Relaxed point defects in RuSi (Pm-3m)

Each is one defect in a periodic cell, named by the atoms that it adds and removes. Nearby atoms may have rearranged, and its site needn't be the most stable one. Unless it was free, the lattice is the bulk crystal's, which may come from another functional.

Pt in place of one Ru atom (PtRu31Si32), relaxed in r2SCAN:
64
Lattice="5.8268 -5.8268 -5.8268 5.8268 5.8268 -5.8268 5.8268 5.8268 5.8268" pbc="T T T"
Ru 8.746 0 -8.746
Si 7.282 -1.453 -7.282
Si 7.282 1.453 -7.282
Si 10.198 1.455 -7.28
Ru 5.827 -2.937 -5.827
Ru 5.827 0 -5.827
Ru 8.74 0 -5.827
Ru 5.827 2.937 -5.827
Ru 8.735 2.919 -5.827
Ru 11.654 2.913 -5.827
Si 4.372 -1.453 -4.372
Si 7.282 -1.453 -4.372
Si 4.372 1.453 -4.372
Si 7.282 1.453 -4.372
Si 10.198 1.455 -4.374
Si 10.201 4.372 -4.372
Si 13.106 4.372 -4.372
Si 4.331 -4.331 -4.331
Si 4.331 4.331 -4.331
Si 7.322 4.331 -4.331
Ru 2.913 -2.913 -2.913
Ru 5.827 -2.919 -2.919
Ru 2.908 0 -2.908
Ru 5.827 0 -2.913
Ru 8.746 0 -2.908
Ru 2.913 2.913 -2.913
Ru 5.827 2.919 -2.919
Ru 8.74 2.913 -2.913
Ru 11.654 2.908 -2.908
Ru 5.827 5.827 -2.937
Ru 8.735 5.827 -2.919
Ru 11.654 5.827 -2.913
Si 1.495 -1.495 -1.495
Si 4.374 -1.455 -1.455
Si 7.28 -1.455 -1.455
Si 1.495 1.495 -1.495
Si 4.374 1.455 -1.455
Si 7.28 1.455 -1.455
Si 10.158 1.495 -1.495
Si 4.372 4.372 -1.453
Si 7.282 4.372 -1.453
Si 10.198 4.374 -1.455
Si 7.282 7.282 -1.453
Si 10.198 7.28 -1.455
Pt 0 0 0
Ru 2.89 0 0
Ru 5.827 0 0
Ru 8.764 0 0
Ru 2.908 2.908 0
Ru 5.827 2.913 0
Ru 8.746 2.908 0
Ru 5.827 5.827 0
Ru 8.74 5.827 0
Ru 8.746 8.746 0
Si 1.495 1.495 1.495
Si 4.374 1.455 1.455
Si 7.28 1.455 1.455
Si 4.372 4.372 1.453
Si 7.282 4.372 1.453
Si 7.282 7.282 1.453
Ru 2.913 2.913 2.913
Ru 5.827 2.919 2.919
Ru 5.827 5.827 2.937
Si 4.331 4.331 4.331

One Ru vacancy (Ru31Si32), relaxed in r2SCAN:
63
Lattice="5.8268 -5.8268 -5.8268 5.8268 5.8268 -5.8268 5.8268 5.8268 5.8268" pbc="T T T"
Ru 8.742 0 -8.742
Si 7.292 -1.456 -7.292
Si 7.292 1.456 -7.292
Si 10.188 1.466 -7.283
Ru 5.827 -2.919 -5.827
Ru 5.827 0 -5.827
Ru 8.74 0 -5.827
Ru 5.827 2.919 -5.827
Ru 8.738 2.915 -5.827
Ru 11.654 2.913 -5.827
Si 4.44 -4.44 -4.44
Si 4.361 -1.456 -4.361
Si 7.292 -1.456 -4.361
Si 4.361 1.456 -4.361
Si 7.292 1.456 -4.361
Si 10.188 1.466 -4.37
Si 4.44 4.44 -4.44
Si 7.213 4.44 -4.44
Si 10.197 4.361 -4.361
Si 13.11 4.361 -4.361
Ru 2.913 -2.913 -2.913
Ru 5.827 -2.915 -2.915
Ru 2.912 0 -2.912
Ru 5.827 0 -2.913
Ru 8.742 0 -2.912
Ru 2.913 2.913 -2.913
Ru 5.827 2.915 -2.915
Ru 8.74 2.913 -2.913
Ru 11.654 2.912 -2.912
Ru 5.827 5.827 -2.919
Ru 8.738 5.827 -2.915
Ru 11.654 5.827 -2.913
Si 4.37 -1.466 -1.466
Si 7.283 -1.466 -1.466
Si 4.37 1.466 -1.466
Si 7.283 1.466 -1.466
Si 4.361 4.361 -1.456
Si 7.292 4.361 -1.456
Si 10.188 4.37 -1.466
Si 7.292 7.292 -1.456
Si 10.188 7.283 -1.466
Si 1.386 -1.386 -1.386
Si 1.386 1.386 -1.386
Si 10.267 1.386 -1.386
Ru 2.908 0 0
Ru 5.827 0 0
Ru 8.745 0 0
Ru 2.912 2.912 0
Ru 5.827 2.913 0
Ru 8.742 2.912 0
Ru 5.827 5.827 0
Ru 8.74 5.827 0
Ru 8.742 8.742 0
Si 1.386 1.386 1.386
Si 4.37 1.466 1.466
Si 7.283 1.466 1.466
Si 4.361 4.361 1.456
Si 7.292 4.361 1.456
Si 7.292 7.292 1.456
Ru 2.913 2.913 2.913
Ru 5.827 2.915 2.915
Ru 5.827 5.827 2.919
Si 4.44 4.44 4.44

One Si vacancy (Ru32Si31), relaxed in r2SCAN:
63
Lattice="5.8268 -5.8268 -5.8268 5.8268 5.8268 -5.8268 5.8268 5.8268 5.8268" pbc="T T T"
Si 7.283 -1.458 -7.282
Si 7.283 1.457 -7.283
Si 10.198 1.457 -7.285
Ru 5.831 0.008 -5.823
Ru 8.736 0.008 -5.823
Ru 5.831 2.906 -5.823
Ru 8.736 2.906 -5.823
Ru 11.657 2.91 -5.819
Si 4.468 -4.37 -4.37
Si 7.283 -1.555 -4.37
Si 4.372 -1.458 -4.37
Si 4.37 1.457 -4.37
Si 7.283 1.457 -4.37
Si 10.197 1.457 -4.37
Si 4.372 4.372 -4.37
Si 10.195 4.372 -4.37
Si 13.11 4.37 -4.37
Si 7.283 4.468 -4.37
Ru 5.793 -2.88 -2.88
Ru 5.831 0.008 -2.917
Ru 8.736 0.008 -2.917
Ru 5.831 2.906 -2.917
Ru 8.736 2.906 -2.917
Ru 11.657 2.91 -2.921
Ru 5.793 5.793 -2.88
Ru 8.773 5.793 -2.88
Ru 11.661 5.831 -2.917
Ru 14.559 5.831 -2.917
Si 7.283 7.283 -1.555
Si 1.457 -1.455 -1.455
Si 4.37 -1.457 -1.457
Si 7.283 -1.458 -1.458
Si 4.368 1.457 -1.455
Si 7.283 1.457 -1.457
Si 10.198 1.457 -1.455
Si 4.37 4.37 -1.457
Si 7.283 4.372 -1.458
Si 10.197 4.37 -1.457
Si 10.195 7.283 -1.458
Si 1.457 1.457 -1.359
Ru 2.947 -0.033 -0.033
Ru 5.834 0.004 0.004
Ru 8.732 0.004 0.004
Ru 2.947 2.947 -0.033
Ru 5.834 2.91 0.004
Ru 8.732 2.91 0.004
Ru 11.62 2.947 -0.033
Ru 5.831 5.831 0.008
Ru 8.736 5.831 0.008
Ru 8.736 8.736 0.008
Si 4.272 1.457 1.457
Si 7.283 1.457 1.457
Si 4.368 4.368 1.457
Si 7.283 4.37 1.457
Si 7.283 7.283 1.457
Ru 2.947 2.947 2.947
Ru 5.834 2.91 2.91
Ru 8.732 2.91 2.91
Ru 5.831 5.831 2.906
Ru 8.736 5.831 2.906
Ru 8.736 8.736 2.906
Si 4.37 4.37 4.37
Ru 5.793 5.793 5.793
